Relaxed surfaces of HfCuSi (Pnma)

Miller indices refer to the conventional cell with roughly a = 6.4 Å, b = 3.9 Å, c = 7.2 Å. A slab's termination, or an adsorbate's site, needn't be the most stable one. Unless it was free, the lattice is the bulk crystal's, which may come from another functional.

A (211) slab (20 Cu, 20 Hf and 20 Si atoms), relaxed in r2SCAN:
60
Lattice="8.1938 0 0 -3.6761 9.3764 0 0 0 25.9191" pbc="T T F"
Cu 0.013 8.587 7.748
Si 6.138 3.982 7.791
Si 2.062 3.712 8.028
Cu 4.088 5.08 8.221
Hf 1.703 6.473 8.191
Hf -0.537 1.799 8.283
Cu 4.067 7.999 8.291
Si 1.585 0.013 8.387
Hf 4.244 2.186 8.437
Hf -1.73 6.657 8.515
Si 2.095 9.241 8.562
Cu -0.001 4.358 8.986
Cu 1.864 1.936 9.797
Si 4.267 6.461 10.135
Si 0.177 6.239 10.426
Hf -0.179 8.997 10.426
Hf 5.783 4.204 10.55
Cu 5.961 1.214 10.567
Cu 2.242 7.572 10.62
Hf 2.41 4.561 10.684
Si -0.177 2.56 10.841
Hf -3.522 9.194 10.791
Si 3.925 2.282 11.119
Cu -1.872 6.81 11.402
Cu 0.031 4.474 12.179
Si 2.445 8.987 12.48
Si -1.653 8.724 12.742
Hf 1.692 2.092 12.776
Cu 4.128 3.759 12.936
Hf 3.942 6.697 12.873
Cu 4.066 0.634 12.983
Hf 0.576 7.072 13.046
Hf 6.502 2.301 13.143
Si 6.171 5.046 13.177
Si 2.073 4.783 13.44
Cu 4.486 9.295 13.74
Cu -1.804 6.959 14.517
Si 4.268 2.11 14.8
Si 0.177 1.833 15.078
Hf -0.154 4.575 15.128
Hf 2.108 9.208 15.235
Cu 2.276 6.197 15.299
Hf 2.411 0.188 15.369
Cu 2.233 3.179 15.352
Hf 4.696 4.772 15.493
Si 4.341 7.531 15.493
Si 0.251 7.308 15.784
Cu 6.33 2.457 16.122
Cu 0.001 0.035 16.934
Si 2.422 4.529 17.357
Hf -1.947 7.113 17.404
Hf 3.95 2.207 17.482
Si -1.585 4.38 17.532
Hf 0.537 2.594 17.636
Cu 0.45 5.771 17.628
Hf 2.814 7.296 17.728
Cu 0.43 8.69 17.698
Si 6.131 0.681 17.892
Si 2.056 0.411 18.128
Cu 4.505 5.182 18.171

A (101) slab (12 Cu, 12 Hf and 12 Si atoms), relaxed in r2SCAN:
36
Lattice="3.8808 0 0 0 9.6575 0 0 0 27.6773" pbc="T T F"
Si 0.97 0.142 7.456
Hf 2.911 2.123 7.688
Hf 0.97 7.048 7.725
Cu 2.911 5.171 8.011
Si 0.97 3.916 8.35
Cu 2.911 9.128 8.592
Cu 0.97 1.704 9.53
Si 2.911 6.944 9.641
Cu 0.97 5.678 10.183
Hf 2.911 3.67 10.472
Hf 0.97 8.633 10.541
Si 2.911 0.961 10.624
Si 0.97 4.434 12.286
Hf 2.911 6.439 12.313
Hf 0.97 1.704 12.419
Cu 2.911 9.353 12.699
Si 0.97 8.157 13.255
Cu 2.911 3.691 13.397
Cu 0.97 5.966 14.28
Si 2.911 1.5 14.423
Cu 0.97 0.304 14.978
Hf 2.911 7.954 15.258
Hf 0.97 3.219 15.365
Si 2.911 5.223 15.391
Hf 2.911 1.024 17.136
Si 0.97 8.696 17.053
Hf 0.97 5.987 17.205
Cu 2.911 3.98 17.494
Si 0.97 2.713 18.037
Cu 2.911 7.954 18.147
Cu 0.97 0.529 19.085
Si 2.911 5.742 19.327
Cu 0.97 4.486 19.666
Hf 2.911 2.609 19.952
Hf 0.97 7.535 19.989
Si 2.911 9.515 20.221

A (212) slab (24 Cu, 24 Hf and 24 Si atoms), relaxed in r2SCAN:
72
Lattice="9.6575 0 0 4.265 9.1237 0 0 0 27.1914" pbc="T T F"
Si 5.795 0.285 7.489
Hf 7.429 2.359 7.925
Cu 4.542 2.123 8.241
Si 3.32 6.681 8.303
Hf 10.307 6.877 8.322
Cu 12.302 8.922 8.333
Si 9.465 4.236 8.513
Cu 10.044 1.927 8.638
Hf 2.551 4.16 8.877
Cu 8.145 8.511 8.934
Si 2.653 1.408 9.329
Hf 5.278 8.396 9.327
Si 5.754 3.676 9.478
Hf 7.499 5.852 9.744
Cu 4.597 5.636 10.028
Hf 6.005 0.925 10.262
Si 8.687 0.875 10.321
Cu 7.997 3.149 10.428
Cu 10.174 5.205 10.663
Si 9.472 7.469 10.797
Cu 3.938 2.696 10.946
Hf 12.21 7.409 10.895
Hf 10.698 2.568 11.304
Si 2.769 4.691 11.535
Si 5.75 6.964 11.582
Hf 3.186 0.004 11.726
Cu 4.572 8.92 12.085
Hf 5.958 4.247 12.228
Si 8.703 4.196 12.392
Cu 7.939 6.418 12.449
Si 5.219 1.643 12.781
Cu 10.217 8.535 12.758
Hf 7.951 1.583 12.9
Cu 3.955 6.035 13.048
Hf 10.706 5.859 13.379
Si 1.49 1.12 13.597
Si 12.432 8.003 13.594
Hf 3.217 3.265 13.812
Cu 9.967 3.089 14.143
Hf 5.971 7.54 14.291
Cu 3.705 0.588 14.433
Si 8.703 7.481 14.411
Cu 5.984 2.706 14.742
Si 5.22 4.928 14.8
Hf 7.965 4.877 14.963
Cu 9.351 0.204 15.106
Hf 10.736 9.12 15.466
Si 8.172 2.16 15.61
Si 11.154 4.433 15.657
Hf 3.225 6.556 15.888
Cu 9.984 6.427 16.245
Hf 1.712 1.715 16.297
Si 4.45 1.655 16.394
Cu 3.749 3.918 16.529
Cu 5.925 5.975 16.764
Si 5.235 8.248 16.87
Hf 7.918 8.199 16.929
Cu 9.326 3.487 17.164
Hf 6.423 3.272 17.447
Si 8.168 5.447 17.713
Hf 8.645 0.728 17.864
Si 11.269 7.716 17.862
Cu 5.778 0.613 18.257
Hf 11.371 4.963 18.314
Cu 3.879 7.196 18.553
Si 4.457 4.888 18.678
Cu 1.62 0.202 18.858
Hf 3.615 2.247 18.869
Si 10.602 2.442 18.889
Cu 9.381 7.001 18.95
Hf 6.493 6.765 19.267
Si 8.128 8.839 19.702

A (010) slab (12 Cu, 12 Hf and 12 Si atoms), relaxed in r2SCAN:
36
Lattice="6.4179 0 0 0 7.2165 0 0 0 24.702" pbc="T T F"
Si 4.606 4.115 7.395
Si 1.397 6.71 7.395
Cu 2.168 4.263 7.454
Cu 5.377 6.561 7.454
Hf 3.177 1.562 7.625
Hf 6.386 2.046 7.625
Si 4.988 0.7 9.434
Si 1.779 2.908 9.434
Hf 0.043 5 9.357
Hf 3.251 5.825 9.357
Cu 1.087 0.531 9.518
Cu 4.296 3.078 9.518
Hf 3.144 1.376 11.388
Hf 6.353 2.233 11.388
Cu 2.132 4.163 11.361
Si 4.628 4.367 11.393
Si 1.419 6.458 11.393
Cu 5.341 6.662 11.361
Cu 1.077 0.555 13.341
Si 4.998 0.759 13.309
Si 1.79 2.849 13.309
Cu 4.286 3.054 13.341
Hf 0.065 4.984 13.314
Hf 3.274 5.841 13.314
Cu 2.122 4.139 15.184
Cu 5.331 6.686 15.184
Hf 3.166 1.392 15.345
Hf 6.375 2.217 15.345
Si 4.639 4.308 15.267
Si 1.43 6.517 15.267
Hf 0.031 5.17 17.077
Hf 3.24 5.655 17.077
Cu 1.041 0.655 17.247
Cu 4.25 2.953 17.247
Si 5.021 0.507 17.307
Si 1.812 3.102 17.307

A (103) slab (20 Cu, 20 Hf and 20 Si atoms), relaxed in r2SCAN:
60
Lattice="3.8808 0 0 0 20.5616 0 0 0 26.1528" pbc="T T F"
Si 2.911 20.002 7.671
Cu 2.911 14.028 8.033
Si 2.911 16.322 8.303
Hf 2.911 7.619 8.423
Hf 0.97 18.242 8.386
Cu 0.97 5.601 8.508
Si 0.97 12.923 8.68
Hf 0.97 0.916 8.773
Cu 2.911 3.192 8.762
Hf 2.911 11.051 8.837
Cu 0.97 15.382 9.298
Si 0.97 9.234 9.483
Si 2.911 5.333 9.819
Cu 2.911 19.821 10.048
Si 2.911 1.625 10.647
Hf 2.911 13.711 10.649
Hf 0.97 3.583 10.676
Cu 0.97 11.514 10.677
Cu 2.911 9.05 10.917
Hf 2.911 17.011 10.928
Hf 0.97 6.888 10.974
Si 0.97 18.963 11.046
Cu 0.97 0.809 11.695
Si 0.97 15.235 11.839
Si 2.911 11.33 11.99
Cu 2.911 5.228 12.229
Si 2.911 7.613 12.875
Hf 0.97 9.561 12.897
Cu 0.97 17.464 12.945
Hf 2.911 19.719 12.92
Hf 0.97 12.861 13.233
Cu 2.911 15.117 13.207
Hf 2.911 2.458 13.256
Si 0.97 4.407 13.278
Cu 0.97 6.791 13.924
Si 0.97 0.689 14.163
Si 2.911 17.346 14.314
Cu 2.911 11.211 14.458
Si 2.911 13.618 15.106
Cu 0.97 2.969 15.236
Hf 2.911 5.131 15.179
Hf 0.97 15.569 15.225
Cu 2.911 0.505 15.475
Hf 2.911 8.436 15.477
Si 0.97 10.394 15.506
Hf 0.97 18.869 15.504
Cu 0.97 12.76 16.105
Si 0.97 6.686 16.334
Si 2.911 2.785 16.67
Cu 2.911 17.199 16.855
Hf 0.97 0.968 17.316
Cu 0.97 8.827 17.391
Hf 2.911 11.103 17.38
Si 2.911 19.658 17.473
Cu 2.911 6.418 17.645
Hf 0.97 4.4 17.73
Hf 2.911 14.339 17.766
Si 0.97 16.259 17.85
Cu 0.97 18.553 18.12
Si 0.97 12.579 18.481

A (011) slab (16 Cu, 16 Hf and 16 Si atoms), relaxed in r2SCAN:
48
Lattice="6.4179 0 0 0 8.1938 0 0 0 27.6552" pbc="T T F"
Si 1.318 1.837 7.529
Si 1.891 5.934 7.529
Cu 5.365 1.866 7.621
Cu 4.262 5.963 7.621
Hf 3.114 3.585 8.482
Hf 0.095 7.682 8.482
Hf 3.163 0.122 8.777
Hf 0.045 4.218 8.777
Cu 1.068 1.866 9.883
Si 4.95 2.035 9.868
Cu 2.141 5.963 9.883
Si 4.677 6.132 9.868
Si 1.786 3.913 10.924
Si 1.423 8.009 10.924
Cu 4.31 4.082 10.962
Cu 5.317 8.179 10.962
Hf 3.15 1.697 11.932
Hf 0.059 5.794 11.932
Hf 6.352 2.413 12.32
Hf 3.275 6.51 12.32
Cu 1.092 0.025 13.244
Cu 2.117 4.121 13.244
Si 5.007 0.185 13.303
Si 4.62 4.282 13.303
Si 1.798 2.074 14.352
Cu 4.301 2.234 14.411
Si 1.411 6.171 14.352
Cu 5.326 6.331 14.411
Hf 0.066 3.943 15.335
Hf 3.143 8.04 15.335
Hf 6.359 0.561 15.724
Hf 3.268 4.658 15.724
Cu 2.108 2.274 16.693
Si 4.632 2.443 16.732
Cu 1.101 6.37 16.693
Si 4.995 6.54 16.732
Si 1.741 0.224 17.788
Cu 4.277 0.393 17.772
Si 1.468 4.321 17.788
Cu 5.35 4.49 17.772
Hf 6.372 2.137 18.878
Hf 3.254 6.234 18.878
Hf 3.304 2.77 19.173
Hf 6.323 6.867 19.173
Cu 2.156 0.392 20.034
Cu 1.053 4.489 20.034
Si 4.527 0.422 20.126
Si 5.099 4.519 20.126

A (102) slab (16 Cu, 16 Hf and 16 Si atoms), relaxed in r2SCAN:
48
Lattice="3.8808 0 0 0 14.7253 0 0 0 27.4811" pbc="T T F"
Cu 0.97 0.581 7.631
Hf 2.911 2.414 7.835
Cu 2.911 8.651 8.416
Hf 2.911 5.623 8.802
Si 2.911 14.581 8.758
Si 0.97 7.486 8.913
Si 2.911 10.873 9.043
Si 0.97 3.743 9.214
Hf 0.97 12.722 9.362
Cu 0.97 9.809 9.874
Hf 0.97 1.182 10.276
Cu 2.911 3.341 10.555
Cu 0.97 5.821 10.689
Hf 2.911 7.986 10.973
Cu 2.911 14.075 11.147
Hf 2.911 11.188 11.74
Si 2.911 5.438 11.946
Si 0.97 13.136 12.072
Si 2.911 1.6 12.237
Si 0.97 9.294 12.388
Hf 0.97 3.55 12.556
Cu 0.97 0.675 13.171
Hf 0.97 6.744 13.426
Cu 2.911 8.95 13.716
Cu 0.97 11.37 13.765
Hf 2.911 13.576 14.055
Cu 2.911 4.92 14.31
Hf 2.911 2.045 14.925
Si 2.911 11.026 15.093
Si 0.97 3.994 15.244
Si 2.911 7.183 15.409
Si 0.97 0.156 15.535
Hf 0.97 9.132 15.741
Cu 0.97 6.244 16.335
Hf 0.97 12.333 16.508
Cu 2.911 14.499 16.792
Cu 0.97 2.253 16.926
Hf 2.911 4.413 17.205
Cu 2.911 10.511 17.607
Hf 2.911 7.598 18.119
Si 2.911 1.852 18.267
Si 0.97 9.446 18.438
Si 2.911 12.833 18.568
Si 0.97 5.738 18.723
Hf 0.97 14.697 18.679
Cu 0.97 11.668 19.065
Hf 0.97 3.181 19.646
Cu 2.911 5.013 19.85
